Relaxed point defects in Ga7AlAs8 (F-43m)

Each is one defect in a periodic cell, named by the atoms that it adds and removes. Nearby atoms may have rearranged, and its site needn't be the most stable one. Unless it was free, the lattice is the bulk crystal's, which may come from another functional.

Zn in place of one Ga atom (Al8As64Ga55Zn, charge -1), relaxed in r2SCAN:
128
Lattice="-11.3375 0 11.3375 0 11.3375 11.3375 -11.3375 11.3375 0" pbc="T T T"
Ga -0.029 0.015 0.012
Ga -2.817 2.803 0.014
Ga -5.659 5.662 0.006
Ga -8.507 8.511 0.003
As -1.399 1.429 1.434
As -4.238 4.249 1.419
As -7.082 7.087 1.414
As -9.921 9.932 1.416
Ga -5.658 2.835 2.836
Ga -8.499 5.668 2.834
Ga -11.339 8.517 2.834
Ga -5.666 8.505 2.839
Ga -2.821 5.655 2.867
Ga -8.516 11.352 2.862
As -4.237 1.418 4.249
As -1.404 4.238 4.242
As -9.92 7.088 4.248
As -7.083 9.918 4.249
As -9.93 12.763 4.238
As -7.08 4.253 4.254
As -4.255 7.091 4.25
As -12.75 9.935 4.254
Ga -5.661 0.008 5.66
Ga -8.498 2.836 5.67
Ga -2.822 2.867 5.658
Ga -11.336 5.674 5.671
Al -5.668 5.678 5.669
Ga -0.031 5.658 5.656
Ga -14.163 8.51 5.66
Ga -8.504 8.509 5.671
Ga -2.836 8.502 5.67
Ga -5.672 11.338 5.67
Al -11.312 11.358 5.653
Ga -8.517 14.143 5.65
As -7.083 1.413 7.089
As -9.921 4.251 7.086
As -4.26 4.256 7.083
As -12.757 7.087 7.09
As -7.088 7.087 7.085
As -1.417 7.09 7.092
As -15.588 9.921 7.083
As -9.929 9.924 7.081
As -4.253 9.921 7.086
As -12.756 12.756 7.074
As -7.084 12.757 7.088
As -9.923 15.588 7.071
Ga -8.51 0.002 8.51
Ga -11.338 2.835 8.515
Ga -5.664 2.841 8.501
Ga -14.163 5.655 8.51
Ga -8.501 5.671 8.506
Ga -2.836 5.666 8.5
Ga -17.007 8.503 8.503
Ga -11.327 8.505 8.501
Ga -5.671 8.505 8.505
Ga -14.164 11.343 8.496
Ga -8.502 11.333 8.497
Ga -2.836 11.337 8.507
Ga -11.34 14.173 8.491
Ga -5.665 14.165 8.501
Ga -8.508 16.999 8.494
As -9.92 1.419 9.932
As -12.747 4.251 9.938
As -7.079 4.251 9.917
As -15.585 7.084 9.919
As -9.919 7.091 9.915
As -4.249 7.087 9.919
As -18.418 9.924 9.923
As -12.756 9.916 9.919
As -7.083 9.926 9.923
As -1.414 9.917 9.918
As -15.59 12.751 9.917
As -9.92 12.756 9.916
As -4.252 12.757 9.917
As -12.749 15.591 9.923
As -7.081 15.591 9.917
As -9.914 18.426 9.916
Al -11.308 5.665 11.347
Ga -5.67 5.673 11.335
Ga -14.164 8.495 11.348
Ga -8.499 8.501 11.334
Ga -2.836 8.508 11.339
Al -17.013 11.35 11.343
Ga -11.336 11.336 11.333
Al -5.667 11.344 11.334
Ga -14.173 14.173 11.332
Ga -8.5 14.172 11.335
Al -11.337 17.016 11.333
Ga -8.515 2.866 11.351
As -15.595 9.921 12.746
As -9.923 15.594 12.748
As -9.931 4.248 12.753
As -12.752 7.071 12.759
As -7.081 7.089 12.756
As -9.921 9.918 12.754
As -4.258 9.924 12.75
As -18.435 12.756 12.755
As -12.755 12.752 12.754
As -7.084 12.756 12.757
As -15.59 15.588 12.754
As -12.753 18.424 12.755
Ga -8.515 5.65 14.14
Ga -2.819 11.348 14.141
Ga -11.338 8.493 14.173
Ga -5.664 8.505 14.164
Ga -14.174 11.329 14.172
Ga -8.499 11.334 14.171
Zn -22.663 14.178 14.171
Ga -17.019 14.173 14.171
Ga -11.334 14.173 14.17
Ga -14.174 17.01 14.171
As -9.922 7.07 15.584
As -12.75 9.921 15.593
As -7.082 9.916 15.592
As -15.589 12.755 15.586
As -9.917 12.754 15.588
As -18.432 15.59 15.59
As -12.755 15.589 15.59
As -15.591 18.426 15.591
Ga -8.512 8.495 17
Al -11.338 11.342 17.007
Ga -14.176 14.172 17.012
Al -17.014 17.005 16.998
As -9.922 9.922 18.419
As -12.754 12.755 18.425
As -15.596 15.596 18.42
As -18.424 18.423 18.421
Ga -11.338 8.505 19.839

One Al vacancy (Al3As32Ga28, net moment 1.5 μB), relaxed in r2SCAN:
63
Lattice="0 11.3375 0 -11.3375 0 0 -11.3375 11.3375 11.3375" pbc="T T T"
Al -5.669 0 0
Ga 0 0 0
Ga -8.496 2.842 0.002
Ga -5.669 5.669 0
Al 0 5.669 0
Ga -2.842 8.496 0.002
As -7.085 1.428 1.428
As -1.418 1.418 1.418
As -9.91 4.252 1.428
As -4.255 4.255 1.432
As -7.082 7.082 1.432
As -1.428 7.085 1.428
As -9.919 9.919 1.418
As -4.252 9.91 1.428
Ga -11.335 2.842 2.842
Ga -11.34 8.496 2.842
Ga -8.496 11.34 2.842
Ga -2.842 11.335 2.842
Ga -5.704 2.889 2.889
Ga -8.448 5.633 2.889
Ga -2.889 5.704 2.889
Ga -5.633 8.448 2.889
As -12.77 4.255 4.255
As -9.905 7.082 4.255
As -12.765 9.91 4.252
As -7.082 9.905 4.255
As -9.91 12.765 4.252
As -4.255 12.77 4.255
As -6.958 4.379 4.379
As -4.379 6.958 4.379
Ga -14.227 8.448 5.633
Ga -8.448 14.227 5.633
Ga -11.337 5.669 5.669
Ga -8.448 8.448 5.704
Al -11.337 11.337 5.669
Ga -5.669 11.337 5.669
Ga -14.227 14.227 5.704
As -6.958 6.958 6.958
As -15.717 15.717 6.958
As -12.77 7.082 7.082
As -15.593 9.905 7.082
As -9.91 9.91 7.085
As -12.765 12.765 7.085
As -7.082 12.77 7.082
As -9.905 15.593 7.082
Ga -17.042 8.448 8.448
Ga -16.971 14.227 8.448
Ga -14.227 16.971 8.448
Ga -8.448 17.042 8.448
Ga -11.335 8.496 8.496
Ga -14.179 11.34 8.496
Ga -8.496 11.335 8.496
Ga -11.34 14.179 8.496
As -18.423 9.91 9.91
As -12.756 9.919 9.919
As -15.59 12.765 9.91
As -9.919 12.756 9.919
As -18.42 15.593 9.905
As -12.765 15.59 9.91
As -15.593 18.42 9.905
As -9.91 18.423 9.91
Ga -14.179 14.179 11.335
Ga -19.833 19.833 11.335

Ge in place of one As atom (Al8As63Ga56Ge, charge -1), relaxed in r2SCAN:
128
Lattice="-11.3375 0 11.3375 0 11.3375 11.3375 -11.3375 11.3375 0" pbc="T T T"
Ga 0.001 0.001 0.001
As -1.416 1.417 1.419
As -4.254 4.251 1.417
As -7.085 7.083 1.419
As -9.92 9.92 1.419
Ga -11.341 8.505 2.838
Ga -14.17 11.33 2.838
As -4.251 7.084 4.25
As -4.25 1.416 4.253
As -1.418 4.25 4.252
As -7.08 4.255 4.255
As -9.918 7.085 4.251
As -12.75 9.922 4.262
As -7.085 9.918 4.253
As -9.921 12.755 4.251
Al -5.666 5.676 5.671
Ga -14.171 8.502 5.685
Ga -8.504 8.511 5.672
Al -11.336 11.346 5.68
Ga -14.163 14.17 5.674
Ga -8.502 14.172 5.668
As -7.084 1.416 7.085
As -9.919 4.251 7.083
As -4.255 4.252 7.081
As -12.738 7.082 7.085
As -7.087 7.084 7.086
As -1.416 7.083 7.085
As -15.588 9.935 7.087
As -9.922 9.911 7.075
As -4.253 9.921 7.084
As -12.767 12.753 7.085
As -7.087 12.752 7.089
As -9.923 15.589 7.086
Ga -11.34 2.838 8.505
Ga -14.171 5.681 8.504
Ga -8.502 5.668 8.511
Ga -16.991 8.503 8.505
Ga -11.363 8.536 8.531
Ga -5.673 8.505 8.506
Ga -19.837 11.332 8.504
Ga -14.137 11.306 8.54
Ga -8.518 11.333 8.5
Ga -2.835 11.34 8.503
Ga -17.002 14.171 8.51
Ga -11.338 14.156 8.502
Ga -14.169 16.997 8.505
As -9.919 1.417 9.92
As -7.085 4.25 9.92
As -12.751 4.258 9.924
As -15.589 7.083 9.936
As -9.917 7.082 9.903
As -4.252 7.083 9.92
As -18.415 9.922 9.925
Ge -12.752 9.91 9.922
As -7.088 9.922 9.923
As -1.416 9.919 9.92
As -15.591 12.756 9.908
As -9.917 12.754 9.931
As -4.252 12.756 9.919
As -12.751 15.583 9.925
As -7.085 15.587 9.922
As -9.918 18.421 9.919
Ga -14.169 2.838 11.335
Ga -8.504 2.838 11.343
Al -11.339 5.692 11.335
Ga -5.672 5.668 11.342
Ga -19.836 8.505 11.335
Ga -14.144 8.538 11.311
Ga -8.519 8.502 11.335
Ga -2.836 8.503 11.34
Al -16.994 11.345 11.338
Ga -11.372 11.308 11.303
Al -5.674 11.342 11.335
Ga -14.174 14.157 11.339
Ga -8.505 14.17 11.331
Al -11.34 17.008 11.334
As -9.93 4.26 12.745
As -9.925 15.59 12.749
As -12.772 7.082 12.755
As -7.09 7.088 12.754
As -15.6 9.911 12.753
As -9.922 9.935 12.752
As -4.258 9.923 12.75
As -18.423 12.753 12.752
As -12.743 12.754 12.758
As -7.088 12.753 12.755
As -15.59 15.587 12.755
As -12.756 18.421 12.756
Ga -11.331 2.839 14.171
Ga -14.163 5.669 14.171
Ga -8.505 5.665 14.171
Ga -17.003 8.51 14.171
Ga -11.342 8.504 14.154
Ga -19.838 11.341 14.174
Ga -14.174 11.333 14.156
Ga -8.505 11.326 14.17
Ga -17.01 14.172 14.174
Ga -11.343 14.171 14.169
Ga -5.669 14.168 14.171
Ga -14.176 17.005 14.176
Ga -8.505 17.002 14.169
Ga -17.005 19.837 14.173
As -9.923 7.09 15.583
As -12.752 9.922 15.588
As -7.085 9.92 15.589
As -15.585 12.753 15.586
As -9.918 12.754 15.586
As -18.421 15.593 15.594
As -12.754 15.587 15.59
As -15.586 18.425 15.593
Ga -11.334 5.668 17.002
Ga -14.169 8.505 17.002
Ga -17.008 11.342 17.004
Al -11.339 11.343 17.001
Ga -14.176 14.175 17.007
Ga -8.502 14.17 17.004
Al -17.007 17.013 17.007
Ga -11.345 17.007 17.005
Ga -19.839 19.839 17.005
Ga -17.004 22.665 17.008
As -9.924 9.924 18.417
As -12.755 12.755 18.422
As -15.59 15.597 18.422
As -18.421 18.427 18.426
Ga -17.004 14.176 19.836
Ga -19.837 17.005 19.837
Ga -22.67 19.84 19.839
Ga -17.005 17.007 22.666

Zn in place of one Al atom (Al7As64Ga56Zn, charge -1), relaxed in r2SCAN:
128
Lattice="-11.3375 0 11.3375 0 11.3375 11.3375 -11.3375 11.3375 0" pbc="T T T"
As -1.417 1.418 1.416
As -4.254 4.252 1.413
As -7.085 7.083 1.415
As -9.92 9.921 1.416
Ga -11.341 8.507 2.833
As -4.25 1.414 4.25
As -9.92 7.085 4.25
As -4.248 7.087 4.248
As -7.083 4.252 4.254
As -1.413 4.252 4.253
As -12.746 9.927 4.255
As -7.083 9.921 4.253
As -9.921 12.752 4.25
Al -5.669 5.675 5.667
Ga -8.507 8.507 5.67
Al -11.337 11.345 5.662
Ga -14.169 14.169 5.669
As -7.085 1.413 7.085
As -9.923 4.252 7.083
As -4.255 4.254 7.081
As -12.768 7.082 7.082
As -7.087 7.086 7.087
As -1.415 7.083 7.085
As -15.592 9.905 7.082
As -9.928 9.926 7.083
As -4.254 9.922 7.083
As -12.752 12.75 7.089
As -7.085 12.766 7.085
As -9.907 15.589 7.084
Ga -8.506 5.667 8.506
Ga -11.342 8.495 8.493
Ga -5.67 8.507 8.507
Ga -14.179 11.328 8.495
Ga -8.495 11.34 8.495
Ga -17.004 14.169 8.504
Ga -11.331 14.178 8.497
Ga -14.168 17.001 8.505
As -9.92 1.418 9.919
As -12.748 4.256 9.926
As -7.083 4.251 9.922
As -15.59 7.084 9.905
As -9.921 7.089 9.921
As -4.25 7.084 9.92
As -18.419 9.927 9.928
As -12.754 9.918 9.918
As -7.084 9.925 9.927
As -1.417 9.921 9.919
As -15.584 12.752 9.92
As -9.918 12.754 9.917
As -4.251 12.753 9.92
As -12.747 15.588 9.927
As -7.085 15.589 9.906
As -9.922 18.425 9.922
Ga -11.338 0.002 11.336
Al -11.338 5.67 11.335
Ga -19.841 8.506 11.333
Ga -14.179 8.496 11.33
Ga -8.493 8.495 11.344
Ga -2.833 8.507 11.341
Al -17.011 11.345 11.336
Ga -11.336 11.337 11.336
Al -5.663 11.345 11.335
Ga -19.844 14.172 11.343
Ga -14.176 14.178 11.342
Ga -8.497 14.178 11.331
Ga -17.004 17.007 11.348
Al -11.337 17.018 11.335
As -9.928 4.258 12.746
As -15.59 9.926 12.745
As -4.256 9.928 12.745
As -9.927 15.589 12.745
As -12.752 7.088 12.752
As -7.082 7.082 12.768
As -9.919 9.918 12.754
As -18.423 12.751 12.752
As -12.754 12.754 12.754
As -7.089 12.75 12.752
As -15.589 15.59 12.766
As -12.751 18.424 12.75
Ga -14.168 5.667 14.167
Ga -17.003 8.507 14.166
Ga -11.33 8.496 14.179
Ga -19.841 11.341 14.17
Ga -14.177 11.339 14.177
Ga -8.494 11.328 14.179
Ga -22.668 14.172 14.168
Ga -17.036 14.186 14.186
Ga -11.341 14.179 14.176
Ga -5.67 14.168 14.168
Ga -19.824 16.972 14.186
Ga -14.183 17.036 14.183
Ga -8.506 17.001 14.167
Ga -16.972 19.827 14.184
Ga -14.168 22.667 14.167
As -9.905 7.083 15.59
As -12.747 9.924 15.589
As -7.082 9.904 15.592
As -15.588 12.766 15.587
As -9.92 12.752 15.584
As -18.405 15.602 15.605
As -12.766 15.589 15.589
As -15.596 18.411 15.597
Ga -14.167 8.507 17.004
Al -11.338 11.345 17.009
Ga -17.006 11.352 17.005
Ga -19.825 14.187 16.974
Ga -14.186 14.187 17.036
Ga -8.505 14.168 17.005
Ga -22.661 17.007 17.006
Zn -17.006 17.013 17.005
Ga -11.348 17.007 17.004
Ga -19.827 19.827 17.038
Ga -14.183 19.828 16.973
Ga -17.005 22.664 17.005
As -9.929 9.928 18.417
As -12.753 12.751 18.421
As -15.606 15.604 18.403
As -18.412 18.41 18.412
Ga -11.332 8.507 19.84
Ga -14.171 11.341 19.841
Ga -16.974 14.188 19.823
Ga -11.343 14.171 19.843
Ga -19.827 17.037 19.827
Ga -14.187 16.972 19.824
Ga -17.038 19.827 19.827
Ga -19.844 22.667 19.843
Ga -14.169 14.172 22.668
Ga -17.007 17.007 22.66

Co in place of one Al atom (Al3As32CoGa28, atomic moments summing to 1.9 μB), loosely relaxed in r2SCAN:
64
Lattice="0 11.3375 0 -11.3375 0 0 0 0 11.3375" pbc="T T T"
Al -0.001 5.68 0.004
Al -5.654 11.332 0.005
As -7.078 1.431 1.422
As -1.412 1.418 1.411
As -9.903 4.254 1.422
As -4.244 4.258 1.416
As -7.077 7.091 1.416
As -1.426 7.082 1.418
As -9.916 9.922 1.411
As -4.252 9.908 1.42
Ga -8.495 0.009 2.83
Ga -11.325 2.838 2.83
Ga -0.002 8.508 2.822
Ga -2.826 11.333 2.823
Ga -5.65 2.865 2.862
Ga -8.468 5.684 2.862
Ga -2.852 5.691 2.865
Ga -5.641 8.479 2.866
As -9.918 1.414 4.249
As -4.243 1.411 4.248
As -1.415 4.247 4.244
As -9.923 7.092 4.247
As -7.086 9.918 4.244
As -1.418 9.917 4.242
As -7.037 4.297 4.328
As -4.333 6.998 4.327
Ga -2.849 8.481 5.636
Ga -5.67 0.001 5.663
Ga -8.494 2.839 5.669
Ga -2.832 2.842 5.674
Co -5.686 5.647 5.693
Ga -11.333 5.664 5.662
Ga -8.491 8.501 5.673
Al -0.001 11.332 5.663
As -4.312 4.28 7.006
As -7.055 7.021 7.006
As -7.083 1.412 7.086
As -1.412 1.416 7.084
As -9.922 4.25 7.085
As -1.415 7.089 7.072
As -9.917 9.922 7.083
As -4.245 9.916 7.07
Ga -8.499 0.003 8.501
Ga -2.828 0.004 8.5
Ga -11.332 2.835 8.501
Ga -5.645 2.841 8.481
Ga -8.491 5.686 8.481
Ga -2.846 5.67 8.463
Ga -11.329 8.507 8.501
Ga -5.665 8.487 8.462
As -9.914 1.42 9.923
As -4.251 1.412 9.92
As -7.078 4.254 9.902
As -1.421 4.252 9.907
As -9.921 7.082 9.919
As -4.258 7.076 9.9
As -7.083 9.913 9.906
As -1.418 9.917 9.917
Ga -11.33 0.004 11.333
Ga -8.487 2.847 11.332
Ga -2.83 2.837 11.331
Ga -5.67 5.665 11.333
Ga -8.497 8.505 11.331
Ga -2.834 8.502 11.331

Co in place of one Al atom (Al3As32CoGa28, charge +2, atomic moments summing to 1.8 μB), relaxed in r2SCAN:
64
Lattice="0 11.3375 0 -11.3375 0 0 0 0 11.3375" pbc="T T T"
Al 0 5.678 0.007
Ga -2.822 8.511 0.002
Al -5.655 11.335 0.006
As -7.086 1.425 1.421
As -1.415 1.417 1.415
As -9.906 4.249 1.421
As -4.25 4.252 1.415
As -7.08 7.084 1.414
As -1.426 7.082 1.419
As -9.918 9.919 1.413
As -4.252 9.907 1.418
Ga -8.491 0.01 2.834
Ga -2.823 -0.001 2.824
Ga -11.322 2.845 2.834
Ga -5.653 2.855 2.845
Ga -8.475 5.683 2.846
Ga -11.334 8.511 2.825
Ga -2.846 5.703 2.853
Ga -5.628 8.488 2.853
As -4.255 1.405 4.245
As -1.423 4.257 4.244
As -9.926 7.08 4.246
As -7.076 9.911 4.243
As -1.427 9.907 4.243
As -9.917 1.417 4.25
As -7.033 4.299 4.315
As -4.334 6.998 4.321
Ga -2.846 2.857 5.647
Ga -8.475 8.49 5.648
Ga -2.847 8.487 5.639
Ga -5.663 0.007 5.676
Ga -8.48 2.853 5.662
Ga -11.327 5.672 5.675
Co -5.68 5.652 5.691
Al -11.334 11.336 5.651
As -4.317 4.292 7.042
As -7.041 7.016 7.041
As -7.092 1.416 7.086
As -1.43 1.421 7.077
As -9.92 4.24 7.085
As -1.425 7.084 7.07
As -9.913 9.903 7.079
As -4.249 9.91 7.071
Ga -2.829 0.008 8.496
Ga -11.335 2.838 8.497
Ga -5.65 2.849 8.494
Ga -8.487 5.684 8.491
Ga -2.843 5.68 8.481
Ga -11.325 8.502 8.496
Ga -5.656 8.493 8.481
Ga -8.494 11.336 8.497
As -9.923 1.409 9.911
As -4.257 1.411 9.915
As -7.093 4.243 9.91
As -1.424 4.248 9.909
As -9.923 7.075 9.916
As -4.253 7.083 9.917
As -7.086 9.91 9.911
As -1.418 9.914 9.908
Ga -11.331 0.004 11.33
Ga -8.497 2.837 11.334
Ga -2.826 2.839 11.328
Ga -5.659 5.674 11.333
Ga -8.496 8.508 11.329

Co in place of one Al atom (Al3As32CoGa28, charge -2, atomic moments summing to 1.8 μB), loosely relaxed in r2SCAN:
64
Lattice="0 11.3375 0 -11.3375 0 0 0 0 11.3375" pbc="T T T"
Ga -8.493 2.841 -0.001
Al 0 5.668 0
Al -5.665 11.333 0
As -7.079 1.418 1.419
As -1.416 1.416 1.416
As -4.257 4.244 1.427
As -9.916 4.255 1.42
As -7.088 7.078 1.427
As -1.408 7.089 1.408
As -9.918 9.918 1.414
As -4.245 9.926 1.409
Ga -2.838 0.006 2.838
Ga -11.336 2.834 2.838
Ga -2.843 5.699 2.84
Ga -11.327 8.496 2.837
Ga -5.633 8.49 2.841
Ga -8.5 11.336 2.837
Ga -5.716 2.875 2.883
Ga -8.459 5.618 2.882
As -1.408 9.924 4.244
As -9.928 1.406 4.253
As -4.257 1.424 4.255
As -1.428 4.246 4.256
As -9.91 7.078 4.255
As -4.268 7.063 4.266
As -7.088 9.906 4.254
As -6.999 4.335 4.363
Ga -8.471 2.863 5.614
Co -5.606 5.727 5.608
Ga -2.844 8.489 5.631
Ga -2.884 2.874 5.714
Ga -11.334 5.661 5.673
Ga -8.459 8.451 5.713
Ga -5.673 11.336 5.672
Al -0.001 11.333 5.665
As -4.363 4.333 6.999
As -6.999 6.972 6.999
As -7.086 1.431 7.086
As -1.419 1.419 7.079
As -9.901 4.248 7.087
As -1.428 7.078 7.087
As -9.916 9.915 7.077
As -4.255 9.906 7.088
Ga -11.336 2.84 8.494
Ga -5.614 2.861 8.47
Ga -2.883 5.618 8.458
Ga -8.471 5.721 8.47
Ga -11.336 8.496 8.498
Ga -5.715 8.451 8.458
Ga -8.494 11.335 8.493
Ga -2.837 11.335 8.499
As -9.914 1.419 9.915
As -4.253 1.405 9.927
As -7.086 4.247 9.9
As -1.419 4.254 9.915
As -9.929 7.081 9.927
As -4.255 7.078 9.909
As -7.079 9.915 9.915
As -1.416 9.917 9.918
Ga -11.332 0.002 11.331
Ga -2.838 2.834 11.335
Ga -5.674 5.661 11.333
Ga -8.499 8.496 11.334
Ga -2.839 8.496 11.328

Co in place of one Al atom (Al3As32CoGa28, charge -1, atomic moments summing to 2.6 μB), loosely relaxed in r2SCAN:
64
Lattice="0 11.3375 0 -11.3375 0 0 0 0 11.3375" pbc="T T T"
Al -0.004 5.67 0.004
Ga -2.833 8.501 -0.001
Al -5.664 11.33 0.005
As -7.082 1.42 1.412
As -1.415 1.412 1.414
As -9.915 4.252 1.413
As -4.247 4.252 1.414
As -7.082 7.088 1.414
As -1.422 7.082 1.421
As -9.922 9.919 1.414
As -4.252 9.912 1.422
Ga -8.5 0.002 2.829
Ga -11.333 2.834 2.829
Ga -5.679 2.852 2.844
Ga -8.481 5.655 2.843
Ga 0 8.501 2.833
Ga -2.834 11.334 2.833
Ga -2.86 5.691 2.859
Ga -5.641 8.471 2.859
As -9.925 1.409 4.25
As -4.249 1.419 4.25
As -1.415 4.252 4.245
As -9.915 7.085 4.249
As -7.081 9.918 4.244
As -7.035 4.299 4.285
As -4.32 7.012 4.317
As -1.423 9.911 4.252
Ga -8.48 2.851 5.628
Ga -2.862 8.47 5.639
Ga -5.667 0 5.668
Ga -2.844 2.852 5.678
Co -5.686 5.647 5.684
Ga -11.333 5.668 5.668
Ga -8.48 8.489 5.677
Al -0.005 11.329 5.662
As -4.286 4.3 7.033
As -7.033 7.047 7.033
As -7.081 1.428 7.081
As -1.412 1.418 7.082
As -9.904 4.252 7.079
As -1.415 7.09 7.083
As -9.915 9.922 7.081
As -4.243 9.918 7.081
Ga -8.494 0.004 8.495
Ga -2.831 0.004 8.5
Ga -11.33 2.842 8.494
Ga -5.628 2.852 8.479
Ga -8.48 5.704 8.479
Ga -2.844 5.655 8.479
Ga -11.33 8.504 8.501
Ga -5.678 8.489 8.479
As -9.916 1.419 9.914
As -4.252 1.41 9.926
As -7.08 4.253 9.903
As -1.413 4.253 9.916
As -9.923 7.082 9.925
As -4.248 7.085 9.913
As -7.08 9.92 9.915
As -1.415 9.919 9.92
Ga -11.332 0.002 11.331
Ga -8.494 2.84 11.328
Ga -2.831 2.835 11.332
Ga -5.667 5.667 11.331
Ga -8.5 8.504 11.331

Co in place of one Al atom (Al3As32CoGa28, charge +1, atomic moments summing to 1.2 μB), relaxed in r2SCAN:
64
Lattice="0 11.3375 0 -11.3375 0 0 0 0 11.3375" pbc="T T T"
Al -0.003 5.681 0.002
Ga -2.823 8.51 0.004
Al -5.653 11.331 0.002
As -7.083 1.426 1.422
As -1.417 1.42 1.417
As -9.907 4.252 1.423
As -4.246 4.258 1.418
As -7.074 7.089 1.418
As -1.421 7.081 1.421
As -9.914 9.919 1.415
As -4.252 9.911 1.419
Ga -8.496 0.008 2.832
Ga -11.327 2.839 2.832
Ga -5.648 2.855 2.845
Ga -8.477 5.687 2.845
Ga -0.003 8.509 2.823
Ga -2.824 11.327 2.824
Ga -2.852 5.694 2.851
Ga -5.637 8.481 2.852
As -4.248 1.408 4.247
As -1.419 4.259 4.246
As -9.923 7.087 4.249
As -7.073 9.915 4.244
As -1.42 9.911 4.25
As -9.919 1.416 4.254
As -7.039 4.295 4.318
As -4.331 7.001 4.329
Ga -2.846 2.857 5.648
Ga -8.474 8.49 5.648
Ga -2.852 8.481 5.636
Ga -5.669 0.003 5.669
Ga -8.489 2.844 5.66
Co -5.687 5.647 5.684
Ga -11.33 5.665 5.669
Al -0.002 11.33 5.652
As -4.322 4.298 7.038
As -7.036 7.012 7.039
As -7.085 1.419 7.085
As -1.422 1.426 7.081
As -9.914 4.247 7.084
As -1.42 7.088 7.072
As -9.908 9.91 7.082
As -4.245 9.915 7.073
Ga -8.495 0 8.495
Ga -2.832 0.009 8.495
Ga -11.334 2.838 8.495
Ga -5.66 2.844 8.49
Ga -8.49 5.673 8.49
Ga -2.845 5.687 8.478
Ga -11.327 8.501 8.495
Ga -5.648 8.491 8.477
As -9.919 1.413 9.918
As -4.255 1.416 9.917
As -7.086 4.248 9.914
As -1.423 4.251 9.907
As -9.918 7.078 9.917
As -4.249 7.087 9.924
As -7.084 9.91 9.908
As -1.417 9.918 9.911
Ga -11.333 0.002 11.332
Ga -8.496 2.838 11.333
Ga -2.832 2.838 11.326
Ga -5.669 5.664 11.33
Ga -8.497 8.502 11.327

Sn in place of one As atom (Al8As63Ga56Sn, charge -1), relaxed in r2SCAN:
128
Lattice="-11.3375 0 11.3375 0 11.3375 11.3375 -11.3375 11.3375 0" pbc="T T T"
Ga 0.001 0.001 0.001
As -1.416 1.418 1.419
As -4.254 4.251 1.418
As -7.086 7.083 1.419
As -9.919 9.921 1.419
Ga -2.824 5.656 2.847
Ga -11.341 8.505 2.838
Ga -5.679 8.51 2.846
Ga -14.169 11.331 2.837
As -4.249 1.416 4.253
As -1.414 4.25 4.253
As -7.079 4.256 4.254
As -9.917 7.085 4.25
As -4.251 7.084 4.25
As -12.751 9.921 4.261
As -7.084 9.924 4.252
As -9.92 12.755 4.251
Ga -2.825 2.845 5.661
Al -5.665 5.677 5.671
Ga -14.169 8.505 5.684
Ga -8.49 8.512 5.658
Al -11.338 11.344 5.676
As -9.896 9.914 7.049
As -7.084 1.417 7.084
As -9.918 4.25 7.082
As -4.255 4.253 7.08
As -12.737 7.058 7.062
As -7.086 7.084 7.084
As -1.416 7.084 7.085
As -15.61 9.937 7.065
As -4.253 9.922 7.084
As -12.766 12.777 7.06
As -7.086 12.754 7.088
As -9.921 15.589 7.086
Ga -11.34 2.838 8.504
Ga -5.677 2.847 8.509
Ga -14.169 5.68 8.505
Ga -8.488 5.655 8.511
Ga -16.992 8.505 8.505
Ga -11.284 8.462 8.454
Ga -5.673 8.505 8.505
Ga -19.837 11.332 8.504
Ga -8.514 11.332 8.501
Ga -14.211 11.385 8.467
Ga -11.339 14.16 8.502
Ga -14.169 16.998 8.505
As -9.918 1.418 9.92
As -7.084 4.25 9.924
As -12.751 4.257 9.923
As -15.613 7.059 9.936
As -9.892 7.058 9.903
As -4.252 7.084 9.92
As -18.415 9.922 9.924
Sn -12.75 9.911 9.921
As -7.087 9.922 9.924
As -1.416 9.919 9.92
As -15.616 12.781 9.908
As -9.893 12.778 9.93
As -4.252 12.757 9.919
As -12.751 15.584 9.924
As -7.085 15.587 9.917
As -9.917 18.421 9.919
Ga -14.169 2.838 11.335
Ga -8.504 2.839 11.344
Al -11.341 5.689 11.333
Ga -5.672 5.669 11.342
Ga -19.836 8.505 11.334
Ga -8.517 8.504 11.334
Ga -2.836 8.503 11.341
Al -16.998 11.345 11.336
Al -5.673 11.342 11.335
Ga -14.173 14.16 11.338
Ga -8.493 14.183 11.33
Al -11.34 17.009 11.334
Ga -5.682 16.994 11.329
Ga -14.22 8.465 11.387
Ga -11.297 11.387 11.378
As -9.929 4.261 12.745
As -9.925 15.592 12.748
As -12.771 7.059 12.779
As -7.09 7.088 12.754
As -15.626 9.913 12.778
As -9.9 9.936 12.774
As -4.258 9.924 12.751
As -18.424 12.755 12.753
As -12.743 12.779 12.783
As -7.088 12.754 12.755
As -15.59 15.589 12.755
As -12.755 18.421 12.756
Ga -8.505 5.666 14.171
Ga -11.342 8.506 14.156
Ga -19.838 11.343 14.175
Ga -14.173 11.332 14.16
Ga -8.492 11.326 14.181
Ga -22.668 14.177 14.172
Ga -17.01 14.173 14.175
Ga -11.342 14.185 14.182
Ga -5.667 14.167 14.17
Ga -14.177 17.007 14.176
Ga -8.506 17.003 14.168
Ga -17.005 19.837 14.174
As -9.923 7.09 15.584
As -12.751 9.923 15.589
As -7.085 9.917 15.589
As -15.587 12.753 15.587
As -9.917 12.755 15.586
As -18.421 15.594 15.593
As -12.758 15.587 15.589
As -15.586 18.426 15.594
Ga -11.333 5.669 17.003
Ga -14.169 8.505 17.001
Ga -17.008 11.343 17.005
Al -11.338 11.344 17.001
Ga -5.678 11.327 16.995
Ga -19.839 14.173 17.005
Ga -14.177 14.176 17.007
Ga -8.501 14.17 17.003
Al -17.007 17.013 17.007
Ga -11.344 16.994 16.991
Ga -19.839 19.838 17.005
As -9.923 9.924 18.416
As -12.756 12.756 18.422
As -15.59 15.597 18.421
As -18.42 18.427 18.425
Ga -14.172 11.34 19.84
Ga -17.004 14.177 19.835
Ga -19.836 17.006 19.836
Ga -22.67 19.841 19.838
